Relaxed structures: R-3m Bi3Se4(0001) on Pnma GaO2H(100)

4 cells of Bi3Se4(0001) on 5 of GaO2H(100), with [1-210] along [001]; the film is strained by +3.5% and −1.0% in the plane and −1.9% along its normal. The learned potential PET-MAD placed the film on the substrate, for up to three pairs of terminations. DFT then relaxed up to 6 Å on each side of the interface, with the rest of the substrate held and the rest of the film rigid, and the same atoms of each slab alone.

The interface (12 Bi, 40 Ga, 40 H, 80 O and 16 Se atoms), relaxed in r2SCAN+rVV10:
188
Lattice="0 4.4792 0 -14.8399 0 0 0 0 44.8" pbc="T T F"
O -14.097 0.598 6.84
O -11.129 0.598 6.84
O -8.161 0.598 6.84
O -5.193 0.598 6.84
O -2.225 0.598 6.84
H -14.097 1.562 7.007
H -11.129 1.562 7.007
H -8.161 1.562 7.007
H -5.193 1.562 7.007
H -2.225 1.562 7.007
Ga -12.615 4.251 7.834
Ga -9.647 4.251 7.834
Ga -6.679 4.251 7.834
Ga -3.711 4.251 7.834
Ga -0.743 4.251 7.834
O -14.099 3.043 8.214
O -11.131 3.043 8.214
O -8.163 3.043 8.214
O -5.195 3.043 8.214
O -2.227 3.043 8.214
O -12.616 0.855 9.39
O -9.648 0.855 9.39
O -6.68 0.855 9.39
O -3.712 0.855 9.39
O -0.744 0.855 9.39
Ga -14.1 1.997 9.834
Ga -11.132 1.997 9.834
Ga -8.164 1.997 9.834
Ga -5.196 1.997 9.834
Ga -2.228 1.997 9.834
H -12.615 4.064 10.366
H -9.647 4.064 10.366
H -6.679 4.064 10.366
H -3.711 4.064 10.366
H -0.743 4.064 10.366
O -12.613 3.116 10.692
O -9.645 3.116 10.692
O -6.677 3.116 10.692
O -3.71 3.116 10.692
O -0.742 3.116 10.692
O -14.098 1.352 11.795
O -11.13 1.352 11.795
O -8.162 1.352 11.795
O -5.194 1.352 11.795
O -2.226 1.352 11.795
H -14.098 0.406 12.142
H -11.13 0.406 12.142
H -8.162 0.406 12.142
H -5.194 0.406 12.142
H -2.226 0.406 12.142
Ga -12.614 2.479 12.644
Ga -9.646 2.479 12.644
Ga -6.678 2.479 12.644
Ga -3.71 2.479 12.644
Ga -0.742 2.479 12.644
O -14.098 3.614 13.136
O -11.13 3.614 13.136
O -8.162 3.614 13.136
O -5.194 3.614 13.136
O -2.226 3.614 13.136
O -12.614 1.375 14.239
O -9.646 1.375 14.239
O -6.678 1.375 14.239
O -3.71 1.375 14.239
O -0.742 1.375 14.239
Ga -14.098 0.24 14.73
Ga -11.13 0.24 14.73
Ga -8.162 0.24 14.73
Ga -5.194 0.24 14.73
Ga -2.226 0.24 14.73
H -12.614 2.646 15.232
H -9.646 2.646 15.232
H -6.678 2.646 15.232
H -3.71 2.646 15.232
H -0.742 2.646 15.232
O -12.614 3.592 15.579
O -9.646 3.592 15.579
O -6.678 3.592 15.579
O -3.71 3.592 15.579
O -0.742 3.592 15.579
O -14.098 0.887 16.676
O -11.13 0.887 16.676
O -8.162 0.887 16.676
O -5.194 0.887 16.676
O -2.226 0.887 16.676
H -14.098 1.833 17.023
H -11.13 1.833 17.023
H -8.162 1.833 17.023
H -5.194 1.833 17.023
H -2.226 1.833 17.023
Ga -12.614 4.239 17.526
Ga -9.646 4.239 17.526
Ga -6.678 4.239 17.526
Ga -3.71 4.239 17.526
Ga -0.742 4.239 17.526
O -14.098 3.105 18.017
O -11.13 3.105 18.017
O -8.162 3.105 18.017
O -5.194 3.105 18.017
O -2.226 3.105 18.017
O -12.614 0.865 19.12
O -9.646 0.865 19.12
O -6.678 0.865 19.12
O -3.71 0.865 19.12
O -0.742 0.865 19.12
Ga -14.098 2 19.611
Ga -11.13 2 19.611
Ga -8.162 2 19.611
Ga -5.194 2 19.611
Ga -2.226 2 19.611
H -12.614 4.073 20.114
H -9.646 4.073 20.114
H -6.678 4.073 20.114
H -3.71 4.073 20.114
H -0.742 4.073 20.114
O -12.614 3.127 20.461
O -9.646 3.127 20.461
O -6.678 3.127 20.461
O -3.71 3.127 20.461
O -0.742 3.127 20.461
O -14.098 1.357 21.55
O -11.129 1.363 21.558
O -8.165 1.361 21.565
O -5.202 1.362 21.561
O -2.23 1.36 21.552
H -14.095 0.407 21.864
H -11.13 0.416 21.88
H -8.166 0.414 21.889
H -5.201 0.414 21.881
H -2.235 0.41 21.868
Ga -12.615 2.476 22.42
Ga -9.646 2.476 22.431
Ga -6.684 2.476 22.431
Ga -3.716 2.478 22.422
Ga -0.743 2.474 22.409
O -14.099 3.617 22.855
O -11.133 3.617 22.869
O -8.165 3.619 22.887
O -5.199 3.617 22.874
O -2.227 3.614 22.856
O -12.621 1.423 24.021
O -9.645 1.417 24.041
O -6.681 1.419 24.045
O -3.71 1.427 24.026
O -0.747 1.421 24.026
Ga -14.106 0.216 24.412
Ga -11.135 0.224 24.424
Ga -5.194 0.226 24.428
Ga -2.225 0.217 24.411
Ga -8.164 0.212 24.457
H -0.747 2.85 25.149
H -6.664 2.889 25.248
H -12.627 2.921 25.312
H -9.663 2.888 25.266
H -3.702 2.926 25.309
O -0.747 3.81 25.354
O -12.632 3.892 25.404
O -9.662 3.853 25.422
O -6.666 3.853 25.419
O -3.696 3.897 25.407
Se -8.181 0.734 28.111
Se -0.755 0.759 28.15
Se -11.861 2.706 28.166
Se -4.484 2.701 28.171
Bi -10.578 0.644 29.518
Bi -3.171 0.647 29.528
Bi -14.297 2.815 29.515
Bi -6.894 2.788 29.505
Se -13.199 0.704 31.435
Se -5.785 0.695 31.43
Se -9.484 2.75 31.446
Se -2.067 2.757 31.435
Bi -8.229 0.605 33.032
Bi -0.809 0.605 33.032
Bi -11.939 2.845 33.032
Bi -4.519 2.845 33.032
Se -10.748 0.604 34.632
Se -3.328 0.604 34.632
Se -14.458 2.843 34.632
Se -7.038 2.843 34.632
Bi -13.273 0.598 36.589
Bi -5.853 0.598 36.589
Bi -9.563 2.838 36.589
Bi -2.143 2.838 36.589
Se -8.348 0.597 37.944
Se -0.928 0.597 37.944
Se -12.058 2.837 37.944
Se -4.638 2.837 37.944

The strained slab of R-3m Bi3Se4(0001) alone (12 Bi and 16 Se atoms), relaxed in r2SCAN+rVV10:
28
Lattice="0 4.4792 0 -14.8399 0 0 0 0 23.04" pbc="T T F"
Se -8.183 0.634 6.654
Se -0.763 0.635 6.655
Se -11.893 2.876 6.655
Se -4.474 2.875 6.655
Bi -10.615 0.634 8.005
Bi -3.196 0.634 8.004
Bi -14.326 2.876 8.005
Bi -6.907 2.875 8.004
Se -13.206 0.633 9.928
Se -5.786 0.633 9.928
Se -9.496 2.875 9.929
Se -2.076 2.874 9.929
Bi -8.25 0.633 11.516
Bi -0.83 0.633 11.516
Bi -11.96 2.873 11.516
Bi -4.54 2.873 11.516
Se -10.769 0.632 13.117
Se -3.349 0.632 13.117
Se -14.479 2.871 13.117
Se -7.059 2.871 13.117
Bi -13.294 0.626 15.074
Bi -5.874 0.626 15.074
Bi -9.584 2.866 15.074
Bi -2.164 2.866 15.074
Se -8.369 0.625 16.429
Se -0.949 0.625 16.429
Se -12.079 2.865 16.429
Se -4.659 2.865 16.429
